Relaxed structures from a DFT study of the reaction GaCl3(g) → GaCl2* + Cl* (dissociative adsorption) at the two atoms of one dimer (bare Si and bare Si) on otherwise H-covered Si(001)-2×1

They can include metastable forms and reference structures, such as a clean host or a free molecule. Learned potentials proposed many of the starting structures, and made any amorphous part.

A slab (Cl3GaH46Si112), relaxed in r2SCAN+rVV10 with the first 64 atoms held:
162
Lattice="15.3748 0 0 0 15.3748 0 0 0 27.5" pbc="T T F"
H 1.922 0.789 6
H 5.766 0.789 6
H 9.609 0.789 6
H 13.453 0.789 6
H 1.922 3.055 6
H 5.766 3.055 6
H 9.609 3.055 6
H 13.453 3.055 6
H 1.922 4.633 6
H 5.766 4.633 6
H 9.609 4.633 6
H 13.453 4.633 6
H 1.922 6.899 6
H 5.766 6.899 6
H 9.609 6.899 6
H 13.453 6.899 6
H 1.922 8.476 6
H 5.766 8.476 6
H 9.609 8.476 6
H 13.453 8.476 6
H 1.922 10.742 6
H 5.766 10.742 6
H 9.609 10.742 6
H 13.453 10.742 6
H 1.922 12.32 6
H 5.766 12.32 6
H 9.609 12.32 6
H 13.453 12.32 6
H 1.922 14.586 6
H 5.766 14.586 6
H 9.609 14.586 6
H 13.453 14.586 6
Si 1.922 1.922 6.968
Si 5.766 1.922 6.968
Si 9.609 1.922 6.968
Si 13.453 1.922 6.968
Si 1.922 5.766 6.968
Si 5.766 5.766 6.968
Si 9.609 5.766 6.968
Si 13.453 5.766 6.968
Si 1.922 9.609 6.968
Si 5.766 9.609 6.968
Si 9.609 9.609 6.968
Si 13.453 9.609 6.968
Si 1.922 13.453 6.968
Si 5.766 13.453 6.968
Si 9.609 13.453 6.968
Si 13.453 13.453 6.968
Si 0 1.922 8.327
Si 3.844 1.922 8.327
Si 7.687 1.922 8.327
Si 11.531 1.922 8.327
Si 0 5.766 8.327
Si 3.844 5.766 8.327
Si 7.687 5.766 8.327
Si 11.531 5.766 8.327
Si 0 9.609 8.327
Si 3.844 9.609 8.327
Si 7.687 9.609 8.327
Si 11.531 9.609 8.327
Si 0 13.453 8.327
Si 3.844 13.453 8.327
Si 7.687 13.453 8.327
Si 11.531 13.453 8.327
Si 3.875 0 9.684
Si 7.654 0 9.683
Si 11.57 0 9.685
Si 15.344 0 9.684
Si 3.866 3.843 9.682
Si 7.648 3.843 9.679
Si 11.568 3.848 9.691
Si 15.342 3.843 9.684
Si 3.867 7.687 9.683
Si 7.658 7.688 9.683
Si 11.581 7.687 9.685
Si 15.346 7.687 9.686
Si 3.867 11.532 9.682
Si 7.648 11.532 9.679
Si 11.568 11.526 9.691
Si 15.342 11.531 9.684
Si 9.62 7.687 10.949
Si 1.922 0 10.96
Si 9.611 0 10.952
Si 1.917 3.846 10.964
Si 9.597 3.834 10.954
Si 1.919 7.687 10.971
Si 1.918 11.529 10.964
Si 9.598 11.541 10.954
Si 5.766 0 11.123
Si 13.459 0 11.129
Si 5.759 3.831 11.114
Si 13.461 3.846 11.135
Si 5.765 7.688 11.112
Si 13.466 7.686 11.14
Si 5.759 11.544 11.113
Si 13.461 11.529 11.134
Si 1.921 1.922 12.275
Si 9.613 1.916 12.274
Si 1.911 5.764 12.288
Si 9.652 5.769 12.27
Si 1.913 9.611 12.286
Si 9.653 9.605 12.271
Si 1.921 13.453 12.275
Si 9.613 13.458 12.274
Si 5.761 1.918 12.527
Si 13.462 1.922 12.532
Si 5.738 5.76 12.498
Si 13.483 5.764 12.546
Si 5.739 9.616 12.498
Si 13.483 9.61 12.543
Si 5.762 13.456 12.528
Si 13.463 13.453 12.532
Si 7.761 5.702 13.738
Si 7.761 9.673 13.739
Si 0.117 1.926 13.777
Si 3.734 1.92 13.767
Si 7.796 1.916 13.761
Si 11.427 1.922 13.764
Si 0.122 5.772 13.816
Si 3.733 5.759 13.766
Si 11.453 5.758 13.777
Si 0.123 9.603 13.811
Si 3.734 9.616 13.766
Si 11.454 9.616 13.777
Si 0.117 13.449 13.777
Si 3.733 13.454 13.768
Si 7.796 13.459 13.762
Si 11.428 13.454 13.764
Si 8.623 7.687 14.548
Si 0.72 0 14.992
Si 3.128 0 14.99
Si 8.412 0 14.992
Si 10.821 0 14.987
Si 0.727 3.838 15.014
Si 3.135 3.839 14.992
Si 8.438 3.822 14.99
Si 10.839 3.84 15.002
Si 0.754 7.689 15.034
Si 3.157 7.688 14.982
Si 10.935 7.687 15.024
Si 0.724 11.535 15.013
Si 3.133 11.536 14.993
Si 10.842 11.536 15.002
Si 8.44 11.552 14.991
H 0.187 0 16.386
H 3.672 0.001 16.379
H 7.871 0 16.382
H 11.356 0 16.379
H 0.216 3.807 16.412
H 3.691 3.84 16.376
H 11.325 3.805 16.406
H 7.865 3.871 16.365
H 0.3 7.696 16.444
H 3.724 7.689 16.362
H 3.689 11.535 16.377
H 7.869 11.502 16.367
H 0.209 11.56 16.409
H 11.333 11.569 16.404
Cl 13.381 5.894 17.007
Cl 13.346 9.452 17.102
Ga 12.063 7.66 17.167
Cl 10.782 7.587 18.903

A slab (Cl3GaH46Si112), relaxed in r2SCAN+rVV10 with the first 64 atoms held:
162
Lattice="15.3748 0 0 0 15.3748 0 0 0 27.5" pbc="T T F"
H 1.922 0.789 6
H 5.766 0.789 6
H 9.609 0.789 6
H 13.453 0.789 6
H 1.922 3.055 6
H 5.766 3.055 6
H 9.609 3.055 6
H 13.453 3.055 6
H 1.922 4.633 6
H 5.766 4.633 6
H 9.609 4.633 6
H 13.453 4.633 6
H 1.922 6.899 6
H 5.766 6.899 6
H 9.609 6.899 6
H 13.453 6.899 6
H 1.922 8.476 6
H 5.766 8.476 6
H 9.609 8.476 6
H 13.453 8.476 6
H 1.922 10.742 6
H 5.766 10.742 6
H 9.609 10.742 6
H 13.453 10.742 6
H 1.922 12.32 6
H 5.766 12.32 6
H 9.609 12.32 6
H 13.453 12.32 6
H 1.922 14.586 6
H 5.766 14.586 6
H 9.609 14.586 6
H 13.453 14.586 6
Si 1.922 1.922 6.968
Si 5.766 1.922 6.968
Si 9.609 1.922 6.968
Si 13.453 1.922 6.968
Si 1.922 5.766 6.968
Si 5.766 5.766 6.968
Si 9.609 5.766 6.968
Si 13.453 5.766 6.968
Si 1.922 9.609 6.968
Si 5.766 9.609 6.968
Si 9.609 9.609 6.968
Si 13.453 9.609 6.968
Si 1.922 13.453 6.968
Si 5.766 13.453 6.968
Si 9.609 13.453 6.968
Si 13.453 13.453 6.968
Si 0 1.922 8.327
Si 3.844 1.922 8.327
Si 7.687 1.922 8.327
Si 11.531 1.922 8.327
Si 0 5.766 8.327
Si 3.844 5.766 8.327
Si 7.687 5.766 8.327
Si 11.531 5.766 8.327
Si 0 9.609 8.327
Si 3.844 9.609 8.327
Si 7.687 9.609 8.327
Si 11.531 9.609 8.327
Si 0 13.453 8.327
Si 3.844 13.453 8.327
Si 7.687 13.453 8.327
Si 11.531 13.453 8.327
Si 3.877 0 9.685
Si 7.651 0 9.682
Si 11.563 0 9.684
Si 15.343 0 9.683
Si 3.874 3.843 9.682
Si 7.652 3.844 9.683
Si 11.565 3.844 9.684
Si 15.343 3.844 9.683
Si 3.877 7.687 9.685
Si 7.658 7.687 9.687
Si 11.566 7.687 9.686
Si 15.343 7.687 9.685
Si 3.874 11.532 9.682
Si 7.653 11.531 9.683
Si 11.565 11.531 9.684
Si 15.343 11.531 9.683
Si 1.922 0 10.959
Si 9.605 0 10.954
Si 1.921 3.843 10.959
Si 9.608 3.842 10.955
Si 1.923 7.687 10.96
Si 9.614 7.688 10.966
Si 1.921 11.532 10.959
Si 9.609 11.533 10.955
Si 5.766 0 11.129
Si 13.455 0 11.123
Si 5.762 3.839 11.122
Si 13.455 3.842 11.125
Si 5.767 7.687 11.127
Si 13.454 7.687 11.129
Si 5.762 11.536 11.122
Si 13.455 11.533 11.125
Si 1.922 1.921 12.275
Si 9.605 1.92 12.27
Si 1.923 5.765 12.275
Si 9.617 5.761 12.279
Si 1.923 9.61 12.275
Si 9.617 9.614 12.278
Si 1.922 13.453 12.275
Si 9.605 13.454 12.27
Si 5.766 1.922 12.531
Si 13.455 1.92 12.525
Si 5.756 5.76 12.521
Si 13.462 5.763 12.528
Si 5.755 9.615 12.521
Si 13.462 9.612 12.528
Si 5.766 13.453 12.531
Si 13.455 13.455 12.525
Si 0.11 1.921 13.769
Si 3.734 1.921 13.769
Si 7.799 1.923 13.771
Si 11.42 1.917 13.754
Si 7.786 5.733 13.758
Si 11.435 5.737 13.774
Si 0.114 5.764 13.772
Si 3.732 5.764 13.772
Si 0.114 9.61 13.772
Si 3.732 9.611 13.772
Si 7.786 9.642 13.757
Si 11.435 9.638 13.773
Si 0.11 13.453 13.769
Si 3.733 13.453 13.769
Si 7.799 13.451 13.771
Si 11.421 13.458 13.755
Si 8.424 7.688 14.889
Si 10.824 7.688 14.94
Si 0.717 0 14.99
Si 3.126 0 14.99
Si 8.408 0 14.989
Si 10.817 0 14.982
Si 0.718 3.841 14.992
Si 3.126 3.842 14.992
Si 8.417 3.835 15.007
Si 10.825 3.821 15.001
Si 0.72 7.687 14.991
Si 3.129 7.687 14.992
Si 0.718 11.533 14.992
Si 3.126 11.533 14.992
Si 8.417 11.539 15.007
Si 10.825 11.553 15.001
H 0.18 0 16.382
H 3.662 0 16.382
H 7.874 0 16.382
H 11.359 0 16.372
H 0.181 3.842 16.384
H 3.664 3.843 16.384
H 7.87 3.846 16.395
H 11.383 3.793 16.38
H 0.182 7.687 16.384
H 3.666 7.688 16.384
H 0.18 11.532 16.384
H 3.664 11.533 16.384
H 7.87 11.527 16.394
H 11.382 11.581 16.38
Cl 7.86 7.688 16.927
Ga 10.89 7.687 17.312
Cl 10.944 5.901 18.494
Cl 10.948 9.471 18.497
